Relaxed structures from a DFT study of the reaction Si-N + H2 → Si-H + H-N of one molecule with one Si-N bond in hydrogenated amorphous silicon carbonitride (SiCN:H) with 39% H (modelled as Si36N22C28H54)

They can include metastable forms, forms that only their symmetry keeps from distorting, and reference structures, such as a clean host or a free molecule. Many lattices were held, and may come from another functional. Learned potentials proposed many of the starting structures, and made any amorphous part.

A cell of the film with the gas or its products, at a minimum along the reaction's path (28 C, 56 H, 22 N and 36 Si atoms), relaxed in r2SCAN+rVV10:
142
Lattice="11.5693 0.2679 -0.4327 0.2692 11.4984 0.0281 -0.4302 0.0328 11.6362" pbc="T T T"
H 5.444 7.885 -0.163
Si 4.52 1.383 -0.146
C 7.816 11.118 0.163
H 8.21 3.449 0.322
Si 8.758 1.035 0.359
N 4.899 3.033 0.437
C 5.311 6.936 0.367
H 0.338 3.505 0.605
H 0.403 5.409 0.596
C 0.124 2.461 0.82
H 11.359 8.504 0.77
H 3.502 9.789 0.752
C 7.955 2.645 1.032
Si 3.352 3.722 0.991
Si 3.615 6.832 1.128
H 6.09 6.865 1.133
H 4.725 10.866 1.124
Si 1.705 1.553 1.234
H 10.958 2.754 1.19
C 0.672 8.886 1.175
Si 0.29 10.716 1.242
C 4.992 0.301 1.284
C 10.11 0.34 1.6
Si 6.214 3.127 1.601
H 10.652 1.234 1.94
H 8.522 2.899 1.946
Si 6.919 11.072 1.863
N 1.726 11.464 1.889
H 6.367 4.559 1.978
C 3.3 5.238 2.011
C 2.842 2.449 2.317
H 4.004 8.956 2.357
H 11.503 6.901 2.465
C 3.408 8.054 2.542
H 4.216 5.086 2.61
Si 4.251 1.289 2.651
Si 1.595 8.472 2.757
N 6.218 9.821 2.898
N 7.729 0.409 3.011
N 5.659 2.256 3.022
H 6.811 9.032 3.163
H 9.565 9.811 3.335
Si 9.622 11.3 3.272
C 0.849 6.916 3.427
Si 2.054 5.503 3.479
Si 2.057 11.354 3.568
H 5.569 6.777 3.719
N 1.401 9.799 3.869
C 3.59 0.111 3.956
Si 6.811 1.469 4.045
Si 2.024 2.678 3.955
N 1.075 4.128 3.955
Si 4.235 7.342 4.093
N 0.977 1.281 4.185
H 7.264 3.648 4.317
Si 5.28 10.403 4.293
H 0.574 7.046 4.484
N 7.66 2.794 4.71
H 10.695 5.73 4.73
N 3.274 5.934 4.7
H 1.099 9.519 4.789
N 10.481 11.737 4.84
Si 11.314 1.594 4.948
N 10.436 3.095 4.96
H 5.383 4.431 5.022
C 5.849 0.404 5.215
C 4.677 8.827 5.221
Si -0.085 4.227 5.291
H 9.466 8.673 5.287
Si 4.1 1.084 5.516
C 3.164 2.792 5.491
Si 4.001 4.552 5.552
H 8.517 5.613 5.663
Si 8.898 3.139 5.843
H 3.793 9.126 5.803
H 5.434 8.492 5.948
H 8.282 9.76 6.032
H 6.451 0.243 6.117
C 9.283 9.327 6.147
H 1.479 10.143 6.281
Si 10.602 10.641 6.281
H 0.739 8.524 6.376
C 8.625 4.875 6.466
N 0.872 4.219 6.737
N 0.676 1.456 6.849
C 0.739 9.531 6.817
Si 1.842 2.789 6.923
H 1.424 5.068 6.874
N 3.751 0.303 7.004
H 9.283 8.702 7.046
H 7.702 4.887 7.057
H 9.443 5.202 7.119
H 4.45 10.877 7.063
N 8.461 2.09 7.214
N 4.014 4.954 7.232
H 7.49 2.412 7.338
H 4.184 5.919 7.497
H 6.594 7.029 7.782
H 5.436 2.896 8.005
H 7.138 10.993 8.014
C 10.575 11.512 7.97
Si 0.273 0.852 8.404
Si 4.267 3.732 8.429
H 2.833 8.66 8.368
Si 8.75 0.931 8.47
C 2.755 2.631 8.536
H 6.498 7.332 8.457
Si 1.613 9.519 8.466
Si 3.236 0.794 8.554
H 11.253 5.038 8.773
H 0.745 6.12 8.758
N 7.696 11.339 8.791
C 1.994 11.28 8.95
H 10.838 6.712 9.227
H 9.213 8.628 9.239
H 5.52 1.124 9.379
C 0.089 5.729 9.543
Si 10.85 10.367 9.495
N 0.127 2.184 9.579
H 4.619 4.393 9.701
N 0.565 8.902 9.735
C 4.611 0.718 9.829
H 6.596 9.298 9.935
C 9.348 9.377 10.035
Si 1.725 2.711 10.105
H 8.454 2.673 10.131
H 5.105 11.157 10.059
C 8.935 1.687 10.226
Si 7.72 10.248 10.179
Si 10.737 1.85 10.492
H 3.521 9.479 10.699
Si 1.85 11.283 10.779
H 9.613 8.812 10.935
Si 0.999 5.551 11.144
C -0.014 11.306 11.143
N 1.946 4.091 11.168
H 6.29 0.199 11.293
C 2.253 1.396 11.311
H 5.029 6.154 11.284
Si 1.313 8.537 11.296
C 2.701 9.746 11.375
N 1.95 6.948 11.502

A cell of the film after the reaction (28 C, 56 H, 22 N and 36 Si atoms), relaxed in r2SCAN+rVV10:
142
Lattice="11.5693 0.2679 -0.4327 0.2692 11.4984 0.0281 -0.4302 0.0328 11.6362" pbc="T T T"
H 4.221 7.106 -0.049
C 7.83 11.119 0.067
H 8.285 3.427 0.244
Si 8.806 1.005 0.262
N 4.942 3.002 0.322
H 6.636 6.266 0.545
H 3.526 9.587 0.546
H 0.327 3.493 0.622
H 11.465 8.449 0.708
C 0.152 2.432 0.762
H 0.584 5.471 0.827
C 8.015 2.615 0.939
Si 3.423 3.75 0.9
C 0.784 8.815 1.018
Si 1.753 1.542 1.141
H 10.99 2.66 1.133
H 6.498 7.941 1.079
Si 0.364 10.664 1.126
H 4.715 10.837 1.062
C 5.003 0.268 1.202
Si 4.388 6.824 1.382
C 6.273 6.902 1.36
C 10.161 0.271 1.488
Si 6.267 3.09 1.482
H 10.724 1.154 1.822
Si 6.946 11.07 1.787
N 1.781 11.447 1.789
H 8.558 2.862 1.869
H 6.435 4.499 1.881
C 3.539 5.237 1.979
C 2.89 2.461 2.214
H 6.826 6.656 2.267
H 4.179 9.016 2.426
Si 4.292 1.291 2.561
C 3.629 8.075 2.555
Si 1.774 8.442 2.591
H 4.317 4.83 2.657
H 0.074 6.644 2.785
N 7.775 0.42 2.908
N 5.708 2.242 2.913
N 6.276 9.851 2.888
H 6.907 9.102 3.183
Si 9.663 11.304 3.176
C 0.994 6.93 3.3
H 9.602 9.821 3.3
Si 2.191 5.529 3.39
Si 2.116 11.352 3.47
N 1.513 9.763 3.717
C 3.64 0.143 3.886
Si 6.869 1.487 3.947
Si 2.081 2.692 3.859
N 1.171 4.164 3.857
H 5.669 6.849 4.041
N 1.03 1.29 4.084
H 7.364 3.662 4.144
Si 4.3 7.41 4.213
Si 5.333 10.455 4.268
H 0.733 7.094 4.355
N 7.733 2.816 4.578
H 10.796 5.799 4.607
H 1.297 9.42 4.641
N 10.23 0.309 4.699
N 3.328 5.966 4.686
Si 11.358 1.646 4.839
N 10.501 3.163 4.847
H 5.433 4.429 4.951
C 5.906 0.465 5.15
Si -0.002 4.287 5.184
H 9.46 8.695 5.258
C 4.677 8.945 5.285
Si 4.149 1.134 5.437
C 3.206 2.824 5.412
H 8.57 5.655 5.401
Si 4.058 4.564 5.5
Si 8.95 3.209 5.72
H 3.773 9.315 5.789
H 8.274 9.874 5.845
H 6.499 0.328 6.06
H 5.389 8.655 6.073
C 9.251 9.421 6.05
H 1.429 10.254 6.092
H 0.713 8.614 6.195
Si 10.596 10.712 6.163
C 8.641 4.969 6.252
C 0.729 9.616 6.648
N 0.928 4.285 6.656
N 0.709 1.516 6.753
Si 1.884 2.839 6.847
H 7.687 5.015 6.792
H 1.483 5.133 6.792
N 3.814 0.352 6.923
H 9.423 5.341 6.923
H 9.179 8.875 6.996
H 4.531 10.935 6.991
N 8.516 2.229 7.152
N 4.087 4.968 7.177
H 7.596 2.65 7.345
H 4.218 5.946 7.417
C 10.579 11.589 7.846
H 7.109 11.115 7.917
H 5.518 3.014 8.2
H 2.793 8.678 8.198
Si 0.297 0.893 8.3
Si 1.597 9.574 8.289
Si 8.77 1.007 8.361
Si 4.274 3.81 8.445
Si 3.267 0.822 8.464
C 2.791 2.662 8.468
N 7.714 11.41 8.678
C 2.016 11.306 8.822
H -0.208 4.929 8.873
H 9.247 8.648 9.173
H 5.546 1.1 9.3
C 10.984 5.45 9.438
H 10.497 6.433 9.376
Si 10.839 10.431 9.352
N 0.165 2.185 9.506
N 0.508 8.975 9.515
C 4.633 0.697 9.74
H 4.455 4.579 9.695
H 10.231 4.703 9.705
H 6.604 9.343 9.772
C 9.355 9.439 9.931
Si 1.756 2.691 10.039
H 5.105 11.129 9.953
C 8.978 1.694 10.139
H 8.499 2.684 10.082
Si 7.721 10.293 10.051
H 2.47 6.674 10.288
Si 10.779 1.844 10.414
H 3.533 9.413 10.476
Si 1.884 11.242 10.656
N 1.635 6.824 10.85
H 9.633 8.928 10.86
Si 1.265 8.479 11.033
C 0.026 11.296 11.042
N 1.93 4.062 11.123
Si 0.781 5.377 11.116
H 6.305 0.223 11.223
C 2.285 1.353 11.217
C 2.71 9.636 11.166
Si 4.115 1.381 11.4
